Relaxed surfaces of Ge34Sb5 (P-1)

Miller indices refer to the conventional cell with roughly a = 7.0 Å, b = 8.1 Å, c = 35.0 Å, alpha = 86.7°, beta = 87.9°, gamma = 73.2°. A slab's termination, or an adsorbate's site, needn't be the most stable one. Unless it was free, the lattice is the bulk crystal's, which may come from another functional.

A (001) slab (68 Ge and 10 Sb atoms), relaxed in RPBE:
78
Lattice="7.1938 0 0 2.4073 7.9571 0 0 0 48.6292" pbc="T T F"
Ge 5.556 6.404 7.335
Sb 8.325 6.189 7.548
Sb 7.188 2.273 7.59
Ge 5.161 3.975 8.11
Ge 7.028 0.087 9.207
Ge 8.333 4.092 9.227
Ge 4.63 7.226 9.587
Ge 3.469 3.321 9.769
Ge 3.465 1.066 10.875
Ge 4.592 5.166 11.143
Ge 5.849 0.447 11.383
Ge 7.013 4.403 11.375
Ge 7.118 2.218 12.668
Sb 8.681 6.079 12.705
Ge 2.309 1.461 13.079
Sb 4.613 6.952 14.223
Sb 3.585 3.567 14.253
Ge 6.003 2.518 14.918
Ge 7.204 6.523 14.948
Ge 7.178 4.34 16.237
Ge 5.977 0.37 16.255
Ge 2.362 3.61 16.693
Ge 3.571 7.586 16.679
Ge 2.38 1.434 17.98
Ge 3.564 5.42 17.99
Ge 4.764 0.725 18.438
Ge 5.957 4.703 18.422
Ge 5.964 2.536 19.733
Ge 7.164 6.505 19.731
Ge 1.158 1.805 20.164
Ge 2.359 5.787 20.178
Ge 2.362 3.613 21.474
Ge 3.564 7.596 21.477
Ge 4.752 2.896 21.92
Ge 5.954 6.874 21.917
Ge 4.75 0.724 23.222
Ge 5.954 4.704 23.222
Ge 7.14 0.004 23.663
Ge 8.343 3.981 23.662
Ge 1.149 1.811 24.966
Ge 2.353 5.791 24.967
Ge 3.539 1.09 25.408
Ge 4.743 5.068 25.407
Ge 4.742 2.897 26.712
Ge 5.944 6.876 26.71
Ge 7.132 2.176 27.153
Ge 8.334 6.159 27.155
Ge 7.131 0.009 28.465
Ge 8.337 3.985 28.451
Ge 3.532 3.266 28.898
Ge 4.733 7.235 28.896
Ge 3.525 1.09 30.191
Ge 4.739 5.068 30.207
Ge 5.909 0.38 30.65
Ge 7.132 4.351 30.639
Ge 8.335 6.161 31.937
Ge 7.126 2.185 31.95
Ge 2.312 1.445 32.374
Ge 3.518 5.431 32.392
Ge 3.492 3.248 33.682
Ge 4.693 7.253 33.711
Sb 6.084 2.82 34.406
Sb 7.111 6.205 34.376
Ge 5.98 0.353 35.55
Sb 2.015 3.693 35.924
Ge 3.578 7.554 35.962
Ge 2.44 1.368 37.246
Ge 3.684 5.369 37.254
Ge 6.104 4.606 37.486
Ge 4.824 0.748 37.754
Ge 7.227 6.451 38.86
Ge 6.066 2.546 39.042
Ge 1.261 1.728 39.423
Ge 2.363 5.679 39.403
Ge 5.535 5.797 40.519
Sb 3.508 7.498 41.039
Sb 2.372 3.582 41.081
Ge 5.14 3.368 41.294

A (001) slab with H added as an adsorbate (68 Ge, 1 H and 10 Sb atoms), relaxed in RPBE with the first 70 atoms held:
79
Lattice="7.1938 0 0 2.4073 7.9571 0 0 0 48.6292" pbc="T T F"
Ge 5.556 6.404 6.085
Sb 7.188 2.273 6.34
Sb 8.325 6.189 6.298
Ge 5.161 3.975 6.86
Ge 7.028 0.087 7.957
Ge 8.333 4.092 7.977
Ge 4.63 7.226 8.337
Ge 3.469 3.321 8.519
Ge 3.465 1.066 9.625
Ge 4.592 5.166 9.893
Ge 5.849 0.447 10.133
Ge 7.013 4.403 10.125
Ge 7.118 2.218 11.418
Sb 8.681 6.079 11.455
Ge 2.309 1.461 11.829
Sb 3.585 3.567 13.003
Sb 4.613 6.952 12.973
Ge 6.003 2.518 13.668
Ge 7.204 6.523 13.698
Ge 5.977 0.37 15.005
Ge 7.178 4.34 14.987
Ge 2.362 3.61 15.443
Ge 3.571 7.586 15.429
Ge 2.38 1.434 16.73
Ge 3.564 5.42 16.74
Ge 4.764 0.725 17.188
Ge 5.957 4.703 17.172
Ge 5.964 2.536 18.483
Ge 7.164 6.505 18.481
Ge 1.158 1.805 18.914
Ge 2.359 5.787 18.928
Ge 2.362 3.613 20.224
Ge 3.564 7.596 20.227
Ge 4.752 2.896 20.67
Ge 5.954 6.874 20.667
Ge 4.75 0.724 21.972
Ge 5.954 4.704 21.972
Ge 7.14 0.004 22.413
Ge 8.343 3.981 22.412
Ge 1.149 1.811 23.716
Ge 2.353 5.791 23.717
Ge 3.539 1.09 24.158
Ge 4.743 5.068 24.157
Ge 4.742 2.897 25.462
Ge 5.944 6.876 25.46
Ge 7.132 2.176 25.903
Ge 8.334 6.159 25.905
Ge 7.131 0.009 27.215
Ge 8.337 3.985 27.201
Ge 3.532 3.266 27.648
Ge 4.733 7.235 27.646
Ge 3.525 1.09 28.941
Ge 4.739 5.068 28.957
Ge 5.909 0.38 29.4
Ge 7.132 4.351 29.389
Ge 7.126 2.185 30.7
Ge 8.335 6.161 30.687
Ge 2.312 1.445 31.124
Ge 3.518 5.431 31.142
Ge 3.492 3.248 32.432
Ge 4.693 7.253 32.461
Sb 7.111 6.205 33.126
Sb 6.084 2.82 33.156
Ge 5.98 0.353 34.3
Sb 2.015 3.693 34.674
Ge 3.578 7.554 34.712
Ge 2.44 1.368 35.996
Ge 3.684 5.369 36.004
Ge 6.104 4.606 36.236
Ge 4.824 0.748 36.504
Ge 6.155 2.534 37.696
Ge 7.169 6.474 37.656
Ge 2.343 5.811 38.121
Ge 1.324 1.751 38.195
Ge 5.1 3.692 39.632
Ge 5.744 6.193 39.668
Sb 2.409 3.686 39.779
Sb 3.439 7.572 39.845
H 6.5 6.411 41.021

A (001) slab with OH added as an adsorbate (68 Ge, 1 H, 1 O and 10 Sb atoms), relaxed in RPBE with the first 70 atoms held:
80
Lattice="7.1938 0 0 2.4073 7.9571 0 0 0 48.6292" pbc="T T F"
Ge 5.556 6.404 6.085
Sb 7.188 2.273 6.34
Sb 8.325 6.189 6.298
Ge 5.161 3.975 6.86
Ge 7.028 0.087 7.957
Ge 8.333 4.092 7.977
Ge 4.63 7.226 8.337
Ge 3.469 3.321 8.519
Ge 3.465 1.066 9.625
Ge 4.592 5.166 9.893
Ge 5.849 0.447 10.133
Ge 7.013 4.403 10.125
Ge 7.118 2.218 11.418
Sb 8.681 6.079 11.455
Ge 2.309 1.461 11.829
Sb 3.585 3.567 13.003
Sb 4.613 6.952 12.973
Ge 6.003 2.518 13.668
Ge 7.204 6.523 13.698
Ge 5.977 0.37 15.005
Ge 7.178 4.34 14.987
Ge 2.362 3.61 15.443
Ge 3.571 7.586 15.429
Ge 2.38 1.434 16.73
Ge 3.564 5.42 16.74
Ge 4.764 0.725 17.188
Ge 5.957 4.703 17.172
Ge 5.964 2.536 18.483
Ge 7.164 6.505 18.481
Ge 1.158 1.805 18.914
Ge 2.359 5.787 18.928
Ge 2.362 3.613 20.224
Ge 3.564 7.596 20.227
Ge 4.752 2.896 20.67
Ge 5.954 6.874 20.667
Ge 4.75 0.724 21.972
Ge 5.954 4.704 21.972
Ge 7.14 0.004 22.413
Ge 8.343 3.981 22.412
Ge 1.149 1.811 23.716
Ge 2.353 5.791 23.717
Ge 3.539 1.09 24.158
Ge 4.743 5.068 24.157
Ge 4.742 2.897 25.462
Ge 5.944 6.876 25.46
Ge 7.132 2.176 25.903
Ge 8.334 6.159 25.905
Ge 7.131 0.009 27.215
Ge 8.337 3.985 27.201
Ge 3.532 3.266 27.648
Ge 4.733 7.235 27.646
Ge 3.525 1.09 28.941
Ge 4.739 5.068 28.957
Ge 5.909 0.38 29.4
Ge 7.132 4.351 29.389
Ge 7.126 2.185 30.7
Ge 8.335 6.161 30.687
Ge 2.312 1.445 31.124
Ge 3.518 5.431 31.142
Ge 3.492 3.248 32.432
Ge 4.693 7.253 32.461
Sb 7.111 6.205 33.126
Sb 6.084 2.82 33.156
Ge 5.98 0.353 34.3
Sb 2.015 3.693 34.674
Ge 3.578 7.554 34.712
Ge 2.44 1.368 35.996
Ge 3.684 5.369 36.004
Ge 6.104 4.606 36.236
Ge 4.824 0.748 36.504
Ge 6.16 2.52 37.692
Ge 7.181 6.475 37.653
Ge 2.354 5.813 38.121
Ge 1.325 1.745 38.2
Ge 5.081 3.718 39.569
Ge 5.712 6.215 39.653
Sb 2.404 3.684 39.78
Sb 3.405 7.587 39.871
O 6.494 6.526 41.293
H 7.23 5.908 41.443

A (001) slab (68 Ge and 10 Sb atoms), relaxed in RPBE with the first 70 atoms held:
78
Lattice="7.1938 0 0 2.4073 7.9571 0 0 0 48.6292" pbc="T T F"
Ge 5.556 6.404 6.085
Sb 7.188 2.273 6.34
Sb 8.325 6.189 6.298
Ge 5.161 3.975 6.86
Ge 7.028 0.087 7.957
Ge 8.333 4.092 7.977
Ge 4.63 7.226 8.337
Ge 3.469 3.321 8.519
Ge 3.465 1.066 9.625
Ge 4.592 5.166 9.893
Ge 5.849 0.447 10.133
Ge 7.013 4.403 10.125
Ge 7.118 2.218 11.418
Sb 8.681 6.079 11.455
Ge 2.309 1.461 11.829
Sb 3.585 3.567 13.003
Sb 4.613 6.952 12.973
Ge 6.003 2.518 13.668
Ge 7.204 6.523 13.698
Ge 5.977 0.37 15.005
Ge 7.178 4.34 14.987
Ge 2.362 3.61 15.443
Ge 3.571 7.586 15.429
Ge 2.38 1.434 16.73
Ge 3.564 5.42 16.74
Ge 4.764 0.725 17.188
Ge 5.957 4.703 17.172
Ge 5.964 2.536 18.483
Ge 7.164 6.505 18.481
Ge 1.158 1.805 18.914
Ge 2.359 5.787 18.928
Ge 2.362 3.613 20.224
Ge 3.564 7.596 20.227
Ge 4.752 2.896 20.67
Ge 5.954 6.874 20.667
Ge 4.75 0.724 21.972
Ge 5.954 4.704 21.972
Ge 7.14 0.004 22.413
Ge 8.343 3.981 22.412
Ge 1.149 1.811 23.716
Ge 2.353 5.791 23.717
Ge 3.539 1.09 24.158
Ge 4.743 5.068 24.157
Ge 4.742 2.897 25.462
Ge 5.944 6.876 25.46
Ge 7.132 2.176 25.903
Ge 8.334 6.159 25.905
Ge 7.131 0.009 27.215
Ge 8.337 3.985 27.201
Ge 3.532 3.266 27.648
Ge 4.733 7.235 27.646
Ge 3.525 1.09 28.941
Ge 4.739 5.068 28.957
Ge 5.909 0.38 29.4
Ge 7.132 4.351 29.389
Ge 7.126 2.185 30.7
Ge 8.335 6.161 30.687
Ge 2.312 1.445 31.124
Ge 3.518 5.431 31.142
Ge 3.492 3.248 32.432
Ge 4.693 7.253 32.461
Sb 7.111 6.205 33.126
Sb 6.084 2.82 33.156
Ge 5.98 0.353 34.3
Sb 2.015 3.693 34.674
Ge 3.578 7.554 34.712
Ge 2.44 1.368 35.996
Ge 3.684 5.369 36.004
Ge 6.104 4.606 36.236
Ge 4.824 0.748 36.504
Ge 6.176 2.491 37.729
Ge 7.109 6.473 37.689
Ge 2.319 5.863 38.098
Ge 1.363 1.74 38.221
Ge 5.026 4.03 39.267
Sb 2.401 3.724 39.759
Sb 3.526 7.54 39.843
Ge 6.002 6.287 40.008
